Relaxed structures from a DFT study of F on O's site in amorphous In-Ga-Zn oxide (In:Ga:Zn = 3:2:1)

They can include metastable forms and reference structures, such as a clean host or a free molecule. Learned potentials proposed many of the starting structures, and made any amorphous part.

A periodic cell (FGa24In36O101Zn12, charge +1), relaxed in r2SCAN:
174
Lattice="13.0706 0 0 0 13.0706 0 0 0 13.0706" pbc="T T T"
Zn 5.91 8.195 0.004
Ga 10.99 2.07 0.146
O 7.036 12.275 0.149
O 12.117 9.252 0.215
O 10.363 12.05 0.34
Ga 5.486 11.283 0.427
Zn 8.197 2.509 0.699
O 8.748 9.199 0.692
In 12.272 11.354 0.712
O 6.297 1.768 0.875
O 0.621 3.092 0.903
O 10.314 3.65 0.895
O 3.231 1.325 1.001
O 4.548 3.988 1.108
Ga 7.872 5.854 1.127
Zn 0.627 8.297 1.083
O 3.8 11.688 1.089
In 10.517 8.067 1.238
Zn 4.617 5.921 1.282
O 5.859 9.711 1.347
O 6.478 6.912 1.527
O 11.499 1.145 1.641
In 2.596 3.431 1.645
O 7.722 4.125 1.644
Ga 0.055 5.314 1.557
O 0.932 12.215 1.578
O 9.669 6.081 1.679
Ga 7.149 0.108 1.82
O 1.809 5.38 2.135
O 12.374 7.092 2.122
In 3.793 9.499 2.103
O 8.523 1.276 2.29
O 1.687 9.334 2.3
Ga 4.093 0.377 2.372
O 8.254 11.682 2.448
In 10.046 12.769 2.384
In 6.043 3.322 2.504
O 4.062 7.379 2.533
In 7.769 9.721 2.468
Ga 10.256 4.472 2.626
In 12.818 2.306 2.733
O 11.546 11.243 2.783
O 5.691 12.57 2.819
O 12.158 4.37 2.858
O 4.703 1.94 3.301
O 9.874 8.647 3.275
Ga 1.246 12.364 3.369
O 1.659 2.918 3.546
O 5.069 4.952 3.534
Zn 2.515 6.612 3.464
In 5.944 6.91 3.726
O 2.908 0.01 3.761
Ga 11.069 9.911 3.947
O 0.089 0.645 4.021
Ga 12.152 7.017 4.004
O 7.247 8.521 3.976
O 4.256 10.086 4.027
O 9.96 3.487 4.138
Ga 1.161 9.453 4.085
Zn 8.85 1.901 4.188
O 7.807 5.917 4.163
O 12.5 8.813 4.341
O 9.809 0.161 4.535
Ga 8.976 7.304 4.543
O 7.046 2.756 4.576
Zn 0.983 4.37 4.664
O 10.619 6.261 4.651
O 1.071 11.145 4.72
Zn 2.346 1.589 4.795
O 0.497 6.219 4.77
In 5.438 11.591 4.767
O 2.225 8.172 4.866
Ga 5.511 1.798 4.956
Ga 4.37 4.533 5.158
In 11.794 12.757 5.243
O 2.783 5.427 5.254
O 7.352 10.934 5.368
O 10.804 10.819 5.491
O 3.949 2.725 5.6
Zn 7.495 4.57 5.568
O 5.348 7.542 5.736
Zn 3.867 8.909 5.678
O 5.73 0.282 5.907
O 12.811 3.607 5.945
In 10.829 4.456 5.927
Ga 1.764 6.803 6.15
In 6.805 9.037 6.126
In 9.03 11.751 6.137
O 8.676 8.068 6.181
O 5.695 4.834 6.371
O 1.66 1.29 6.631
O 11.423 1.362 6.55
O 4.932 10.334 6.581
O 8.941 4.494 6.808
Ga 0.017 2.127 7.017
O 12.657 12.007 6.998
O 8.753 0.395 7.344
O 3.164 7.667 7.31
In 1.572 12.169 7.348
In 4.756 6.284 7.547
In 3.587 2.727 7.625
O 0.766 6.679 7.653
O 11.219 8.307 7.732
In 11.946 10.197 7.685
In 6.737 0.606 7.796
O 9.722 10.675 7.93
Ga 10.359 1.164 8.002
O 5.616 2.318 8.068
O 11.287 4.986 8.074
In 9.192 8.564 8.132
O 3.444 12.314 8.216
O 3.528 4.708 8.29
Zn 12.048 6.723 8.313
O 7.119 9.107 8.263
O 1.104 9.959 8.323
Ga 4.77 11.023 8.252
O 12.796 2.078 8.832
In 9.21 4.916 8.865
In 1.8 7.972 8.902
O 6.127 12.064 8.909
O 9.876 2.59 9.072
O 1.065 12.708 9.341
O 2.827 2.325 9.426
O 5.489 6.815 9.404
O 4.506 9.619 9.527
O 10.786 0.106 9.571
Ga 6.282 3.009 9.642
O 8.97 7.031 9.561
Ga 6.084 8.538 9.628
In 11.88 3.663 9.711
O 7.35 4.481 9.671
Zn 9.879 11.299 9.747
O 11.855 10.447 9.908
O 7.198 1.423 10.005
In 2.974 0.395 10.08
O 12.765 7.504 10.158
In 2.983 4.298 10.276
In 0.846 10.854 10.297
In 12.7 0.57 10.502
O 2.521 6.492 10.487
In 9.201 1.203 10.568
O 0.69 4.183 10.694
O 10.411 4.699 10.656
F 2.018 9.084 10.788
O 8.51 12.206 10.881
In 6.406 12.684 10.942
O 5.169 3.757 10.955
In 6.274 5.696 11.036
O 9.447 9.545 10.993
In 11.483 8.833 11.185
Ga 3.928 10.175 11.233
Ga 8.7 7.732 11.288
O 6.853 8.173 11.316
O 2.735 11.566 11.253
O 4.647 0.713 11.364
In 0.524 6.139 11.46
O 1.512 1.132 11.64
O 12.094 2.226 11.728
O 5.552 10.9 11.694
O 0.097 11.949 11.978
Ga 0.953 2.86 12.129
Ga 3.182 7.306 12.059
O 2.725 3.575 12.279
O 8.06 5.941 12.31
O 10.326 7.367 12.252
O 4.781 6.423 12.433
O 9.337 1.704 12.495
In 4.617 2.407 12.625
In 10.298 5.25 12.571
O 3.913 8.93 12.614
In 8.811 10.984 12.603
O 12.374 5.435 12.97
O 1.592 7.163 12.96
In 2.149 12.722 13.038

A periodic cell (FGa24In36O101Zn12, charge +1), relaxed in HSE06:
174
Lattice="13.0706 0 0 0 13.0706 0 0 0 13.0706" pbc="T T T"
Ga 10.974 2.08 0.14
O 12.11 9.251 0.21
O 7.033 12.251 0.179
O 10.344 12.058 0.34
Ga 5.474 11.275 0.422
Zn 8.161 2.481 0.691
O 8.758 9.218 0.708
In 12.25 11.36 0.676
O 6.266 1.758 0.883
O 0.647 3.052 0.898
O 10.305 3.667 0.875
O 3.229 1.325 0.993
O 4.51 3.983 1.121
Ga 7.867 5.845 1.106
Zn 0.626 8.306 1.065
O 3.812 11.709 1.101
In 10.506 8.065 1.24
Zn 4.624 5.92 1.285
O 5.842 9.71 1.348
O 6.48 6.904 1.525
O 0.924 12.193 1.529
O 11.466 1.167 1.639
O 7.679 4.118 1.605
Ga 0.049 5.335 1.566
In 2.582 3.418 1.669
O 9.654 6.076 1.68
Ga 7.144 0.081 1.846
O 1.802 5.372 2.125
O 12.362 7.093 2.118
In 3.814 9.491 2.149
O 8.51 1.259 2.281
O 1.721 9.293 2.297
Ga 4.088 0.381 2.37
In 10.044 12.763 2.389
In 6.021 3.319 2.492
In 7.758 9.722 2.455
O 8.249 11.674 2.491
Ga 10.258 4.465 2.605
O 4.075 7.376 2.56
In 12.813 2.297 2.71
O 11.52 11.217 2.726
O 12.153 4.354 2.837
O 5.688 12.607 2.872
O 4.673 1.962 3.304
O 9.881 8.627 3.274
Ga 1.222 12.372 3.321
O 5.093 4.959 3.541
Zn 2.502 6.611 3.463
O 1.629 2.921 3.558
O 2.869 0.034 3.724
In 5.958 6.921 3.729
Ga 11.07 9.913 3.921
O 0.036 0.622 3.962
Ga 12.15 7.027 4.004
O 7.232 8.549 3.971
O 4.277 10.109 4.043
O 9.932 3.523 4.132
Ga 1.16 9.45 4.066
Zn 8.856 1.91 4.167
O 7.801 5.943 4.198
O 12.499 8.818 4.314
O 9.826 0.174 4.527
Ga 8.988 7.312 4.548
O 7.031 2.755 4.567
O 1.052 11.145 4.647
Zn 0.94 4.37 4.679
O 0.517 6.237 4.736
O 10.632 6.277 4.68
Zn 2.334 1.588 4.8
In 5.462 11.597 4.791
Ga 5.503 1.796 4.939
O 2.225 8.192 4.88
Ga 4.357 4.54 5.139
In 11.808 12.742 5.245
O 2.773 5.423 5.256
O 10.791 10.836 5.443
O 7.351 10.955 5.425
O 3.95 2.728 5.622
Zn 7.473 4.57 5.583
O 5.367 7.556 5.749
Zn 3.874 8.92 5.686
O 5.718 0.3 5.918
O 12.753 3.607 5.95
In 10.793 4.476 5.93
Ga 1.773 6.814 6.144
In 6.815 9.049 6.131
In 9.056 11.744 6.134
O 8.68 8.093 6.17
O 5.649 4.832 6.387
O 1.553 1.226 6.564
O 11.423 1.301 6.579
O 4.937 10.345 6.59
O 8.927 4.516 6.828
Ga 13.055 2.127 7.014
O 12.683 11.917 6.959
O 3.164 7.662 7.319
O 8.758 0.365 7.355
In 1.552 12.251 7.354
In 4.776 6.326 7.553
O 0.771 6.674 7.641
In 3.79 2.851 7.654
O 11.228 8.293 7.722
In 11.983 10.161 7.733
In 6.758 0.594 7.786
O 9.756 10.66 7.924
Ga 10.354 1.14 8.023
O 5.756 2.359 8.082
O 11.276 4.977 8.085
In 9.211 8.562 8.11
O 3.413 12.303 8.227
Zn 12.056 6.711 8.318
O 7.144 9.107 8.259
Ga 4.755 11.037 8.253
O 3.576 4.768 8.351
O 1.092 9.911 8.373
O 12.789 2.08 8.835
In 9.22 4.933 8.88
In 1.792 7.951 8.906
O 6.1 12.097 8.907
O 9.876 2.558 9.092
O 2.878 2.328 9.345
O 1.052 12.711 9.347
O 5.535 6.833 9.398
O 4.534 9.637 9.528
O 10.788 0.086 9.59
O 8.999 7.049 9.556
Ga 6.11 8.56 9.63
Ga 6.361 3.002 9.702
In 11.871 3.651 9.712
O 7.387 4.493 9.713
Zn 9.882 11.27 9.752
O 11.868 10.416 9.928
In 2.967 0.416 10.065
O 7.22 1.403 10.053
O 12.749 7.472 10.181
In 2.964 4.28 10.278
In 0.855 10.855 10.295
In 12.695 0.562 10.511
O 2.51 6.487 10.487
In 9.212 1.165 10.584
O 0.683 4.173 10.699
O 10.421 4.691 10.661
F 2.028 9.083 10.793
O 8.494 12.183 10.887
In 6.394 12.685 10.94
O 5.203 3.744 10.973
In 6.264 5.697 11.035
O 9.467 9.543 11.019
In 11.488 8.814 11.196
Ga 3.922 10.181 11.222
O 4.64 0.728 11.343
Ga 8.704 7.733 11.281
O 6.871 8.207 11.317
O 2.728 11.573 11.255
In 0.531 6.124 11.468
O 1.523 1.126 11.621
O 12.1 2.208 11.736
O 5.533 10.926 11.693
Ga 3.181 7.31 12.046
O 0.075 11.955 11.951
Ga 0.956 2.845 12.127
O 2.733 3.555 12.244
O 8.051 5.959 12.297
O 10.319 7.363 12.266
O 4.777 6.419 12.427
O 9.332 1.725 12.483
In 4.605 2.403 12.628
In 10.311 5.257 12.563
O 3.931 8.922 12.581
In 8.812 10.982 12.604
O 1.594 7.162 12.949
O 12.384 5.424 12.974
In 2.16 12.728 13.028
Zn 5.901 8.189 13.064

A periodic cell (FGa24In36O101Zn12, charge -1), relaxed in r2SCAN:
174
Lattice="13.0706 0 0 0 13.0706 0 0 0 13.0706" pbc="T T T"
In 2.086 12.673 0.005
Ga 10.98 1.959 0.127
O 7.061 12.23 0.188
Ga 5.514 11.25 0.375
O 10.363 11.849 0.45
Zn 8.206 2.42 0.648
O 8.732 9.092 0.616
O 12.114 9.224 0.619
O 10.327 3.592 0.789
O 6.302 1.748 0.876
In 12.317 11.277 0.878
O 3.23 1.279 1.015
O 0.669 3.076 0.957
O 4.599 3.985 1.111
Ga 7.941 5.792 1.077
Zn 0.628 8.233 1.125
O 3.839 11.649 1.097
Zn 4.678 5.906 1.233
In 10.545 7.978 1.198
O 5.901 9.686 1.327
O 6.542 6.861 1.479
O 7.788 4.062 1.629
Ga 0.07 5.197 1.576
O 11.481 1.091 1.663
In 2.659 3.396 1.683
O 9.706 6.022 1.666
O 0.976 12.231 1.72
Ga 7.148 0.036 1.842
In 3.828 9.501 2.054
O 1.812 5.317 2.231
O 12.445 6.941 2.162
O 8.521 1.228 2.267
O 1.747 9.295 2.294
Ga 4.097 0.37 2.388
In 7.828 9.674 2.414
In 10.012 12.71 2.377
In 6.082 3.305 2.49
Ga 10.239 4.373 2.517
O 4.132 7.366 2.487
O 8.221 11.646 2.592
In 12.859 2.217 2.735
O 12.133 4.258 2.861
O 5.69 12.614 2.891
O 11.608 11.372 3.002
O 9.88 8.675 3.25
O 4.661 1.988 3.27
Zn 2.609 6.598 3.428
O 5.104 4.944 3.548
Ga 1.336 12.332 3.484
O 1.684 2.881 3.559
In 5.982 6.923 3.682
O 2.999 13.059 3.861
Ga 12.183 6.991 4.001
O 7.287 8.538 3.988
Ga 11.092 9.887 3.958
O 4.276 10.025 4.008
O 0.189 0.643 4.114
O 9.885 3.475 4.072
O 7.826 5.961 4.111
Ga 1.212 9.415 4.062
Zn 8.83 1.857 4.165
O 12.54 8.796 4.304
O 9.8 0.132 4.525
O 7.02 2.709 4.544
Zn 0.969 4.367 4.604
Ga 8.977 7.339 4.604
O 10.62 6.346 4.677
O 2.241 8.083 4.813
O 1.191 11.067 4.784
In 5.364 11.583 4.79
Zn 2.307 1.574 4.853
Ga 5.456 1.775 4.925
O 0.372 6.153 4.974
Ga 4.346 4.504 5.142
O 2.766 5.416 5.238
In 11.787 12.709 5.175
Zn 7.434 4.558 5.428
O 7.262 10.937 5.421
O 3.928 2.714 5.61
Zn 3.904 8.857 5.632
O 10.813 10.738 5.553
O 5.407 7.51 5.722
O 12.75 3.566 5.837
In 10.795 4.486 5.793
O 5.645 0.283 5.911
In 6.825 9.025 6.142
In 8.998 11.71 6.059
Ga 1.748 6.792 6.152
O 8.771 8.181 6.255
O 5.685 4.777 6.351
O 11.413 1.305 6.523
O 8.888 4.773 6.588
O 4.862 10.327 6.6
O 1.659 1.379 6.718
O 12.707 12.039 6.927
Ga 13.023 2.158 6.984
O 8.641 0.384 7.162
O 3.234 7.636 7.24
In 4.779 6.215 7.53
In 1.578 12.097 7.452
In 3.476 2.673 7.637
O 0.774 6.969 7.684
In 11.829 10.363 7.724
In 6.696 0.601 7.781
Ga 10.146 1.274 7.814
O 11.201 5.051 7.876
O 9.635 10.786 7.926
O 5.517 2.255 8.112
Zn 12.025 6.762 8.136
O 3.483 4.684 8.286
In 9.117 8.682 8.328
O 7.045 9.113 8.288
Ga 4.779 11.036 8.274
O 3.449 12.334 8.274
O 11.23 8.478 8.355
O 1.12 10.05 8.419
O 9.402 2.768 8.492
In 9.102 4.924 8.644
O 12.719 2.383 8.791
In 2.04 8.149 8.858
O 6.134 12.074 8.93
O 5.445 6.794 9.389
O 1.009 12.745 9.4
O 10.616 0.548 9.536
O 2.811 2.317 9.49
O 8.887 6.894 9.509
O 4.443 9.586 9.516
Ga 6.222 2.964 9.648
In 12.094 4.178 9.612
O 7.308 4.436 9.627
Ga 6.034 8.513 9.656
Zn 9.897 11.695 9.655
O 11.718 10.874 9.831
O 7.285 1.482 10.056
O 12.138 6.332 10.12
In 2.989 0.389 10.151
In 12.652 0.82 10.293
In 3.001 4.291 10.318
In 0.697 10.877 10.443
In 9.293 2.08 10.458
O 2.521 6.573 10.46
O 10.216 4.093 10.633
In 11.553 8.663 10.713
O 0.823 4.183 10.786
F 2.059 9.111 10.822
O 9.469 9.293 10.788
O 8.491 11.995 10.883
O 5.151 3.761 10.965
In 6.284 5.677 11.004
In 6.55 12.716 10.977
Ga 3.912 10.204 11.236
O 4.745 0.729 11.334
Ga 8.735 7.585 11.273
O 6.859 8.086 11.297
O 2.737 11.593 11.259
In 0.561 6.221 11.494
O 5.562 10.908 11.64
O 1.518 1.11 11.662
O 12.156 2.195 11.803
Ga 3.213 7.339 12.05
Ga 0.985 2.829 12.177
O 10.364 7.252 12.226
O 0.212 11.849 12.215
O 8.083 5.84 12.258
O 9.335 1.57 12.43
O 2.776 3.53 12.35
In 10.414 5.162 12.401
O 4.791 6.416 12.4
In 8.952 10.787 12.447
In 4.632 2.37 12.635
O 3.952 8.947 12.624
O 12.439 5.348 12.97
O 1.666 7.129 13.013
Zn 5.973 8.178 13.063

A periodic cell (FGa24In36O101Zn12, charge -1), relaxed in HSE06:
174
Lattice="13.0706 0 0 0 13.0706 0 0 0 13.0706" pbc="T T T"
Ga 10.968 1.881 0.019
In 2.168 12.501 0.085
O 6.964 12.277 0.203
Ga 5.499 11.201 0.361
O 10.416 11.839 0.444
Zn 8.205 2.402 0.643
O 8.766 9.08 0.649
O 10.351 3.535 0.745
O 12.063 9.213 0.736
O 6.293 1.793 0.894
O 0.651 2.943 0.867
In 12.342 11.258 0.99
O 3.3 1.254 1.078
O 4.562 3.983 1.135
Ga 7.949 5.78 1.095
Zn 0.625 8.249 1.087
O 3.802 11.466 1.054
Zn 4.676 5.905 1.246
In 10.533 7.944 1.244
O 5.901 9.648 1.32
O 6.544 6.841 1.477
O 11.411 1.077 1.616
In 2.601 3.392 1.579
O 7.808 4.053 1.642
Ga 0.035 5.214 1.593
O 9.732 5.974 1.651
Ga 7.104 0.043 1.842
O 0.944 12.375 1.803
O 1.799 5.306 2.142
In 3.833 9.486 2.095
O 12.418 6.926 2.164
O 8.492 1.215 2.265
O 1.748 9.272 2.297
In 7.801 9.679 2.398
In 9.98 12.704 2.362
Ga 4.123 0.498 2.513
In 6.082 3.339 2.484
Ga 10.264 4.296 2.476
O 4.12 7.356 2.514
In 12.899 2.098 2.61
O 8.2 11.643 2.554
O 12.158 4.169 2.824
O 5.648 12.601 2.884
O 11.566 11.382 3.034
O 9.886 8.674 3.295
O 4.747 2.038 3.359
Zn 2.576 6.554 3.432
O 1.661 2.883 3.494
O 5.175 4.966 3.575
Ga 1.357 12.388 3.554
In 5.99 6.956 3.692
O 3.005 0.061 3.935
Ga 12.194 7.038 3.998
O 7.258 8.585 3.985
Ga 11.08 9.903 4.008
O 4.286 10.058 4.018
O 0.161 0.675 4.147
O 9.866 3.524 4.078
O 7.852 6.03 4.1
Ga 1.225 9.428 4.06
Zn 8.834 1.879 4.154
O 12.546 8.828 4.305
O 9.793 0.142 4.503
Zn 0.821 4.323 4.501
O 7.064 2.752 4.603
Ga 9.005 7.376 4.623
O 10.667 6.411 4.74
O 0.489 6.183 4.79
O 2.263 8.127 4.841
O 1.224 11.07 4.781
In 5.377 11.598 4.806
Zn 2.334 1.683 4.865
Ga 5.514 1.84 5.019
Ga 4.376 4.534 5.152
O 2.805 5.438 5.221
In 11.769 12.736 5.18
Zn 7.431 4.616 5.41
O 7.269 10.954 5.432
O 3.964 2.76 5.643
Zn 3.925 8.869 5.635
O 10.807 10.798 5.58
O 5.418 7.537 5.743
In 10.738 4.562 5.808
O 5.639 0.294 5.922
O 12.662 3.674 5.863
In 8.984 11.758 6.043
Ga 1.77 6.784 6.105
In 6.839 9.041 6.147
O 8.801 8.254 6.247
O 5.694 4.831 6.374
O 11.363 1.326 6.501
O 8.865 4.965 6.575
O 4.899 10.325 6.601
O 1.641 1.595 6.703
Ga 12.965 2.22 6.94
O 12.763 12.085 6.911
O 8.54 0.46 7.053
O 3.209 7.61 7.283
In 3.41 2.68 7.647
In 4.748 6.208 7.567
O 0.716 6.976 7.581
In 1.579 12 7.561
Ga 9.999 1.404 7.693
In 6.639 0.612 7.809
In 11.81 10.518 7.846
O 11.169 5.125 7.911
O 9.63 10.857 7.938
O 5.485 2.288 8.094
Zn 11.987 6.845 8.173
O 3.467 4.667 8.314
In 9.167 8.729 8.312
O 7.109 9.106 8.289
Ga 4.809 11.02 8.277
O 3.455 12.295 8.256
O 9.303 2.903 8.392
O 11.259 8.605 8.4
O 1.028 10.037 8.474
In 9.065 5.01 8.619
O 12.603 2.363 8.739
In 1.931 8.087 8.825
O 6.143 12.074 8.939
O 10.329 0.687 9.408
O 5.533 6.755 9.383
O 2.839 2.272 9.519
O 8.935 6.939 9.5
O 4.537 9.558 9.483
O 1.046 12.762 9.453
Ga 6.184 2.962 9.643
In 12.1 4.183 9.576
Ga 6.101 8.483 9.644
Zn 9.761 11.824 9.626
O 7.376 4.372 9.741
O 11.764 11.513 9.804
In 12.371 0.62 9.996
O 7.248 1.465 10.001
O 12.269 6.338 10.121
In 2.982 0.35 10.21
In 3.008 4.221 10.34
In 9.181 2.237 10.384
O 2.514 6.44 10.468
In 0.668 10.831 10.516
O 10.275 4.099 10.641
F 2.137 8.985 10.715
O 0.785 4.036 10.791
O 9.576 9.293 10.832
In 11.666 8.583 10.87
O 5.147 3.751 10.975
In 6.298 5.647 11.038
O 8.45 11.926 10.956
In 6.548 12.698 11.008
Ga 3.967 10.156 11.183
O 2.778 11.504 11.172
O 4.776 0.719 11.335
Ga 8.779 7.594 11.27
O 6.913 8.067 11.293
In 0.625 6.044 11.537
O 5.594 10.872 11.632
O 12.193 1.874 11.713
O 1.69 0.932 11.813
Ga 3.215 7.301 12
Ga 0.983 2.597 12.11
O 10.391 7.226 12.235
O 9.291 1.63 12.336
O 2.761 3.446 12.338
O 8.111 5.828 12.275
In 10.401 5.142 12.423
O 4.792 6.371 12.394
In 9.077 10.718 12.438
O 0.48 11.41 12.45
O 4.007 8.876 12.53
In 4.622 2.321 12.657
O 12.423 5.315 12.986
O 1.654 7.145 12.962
Zn 5.956 8.153 13.038
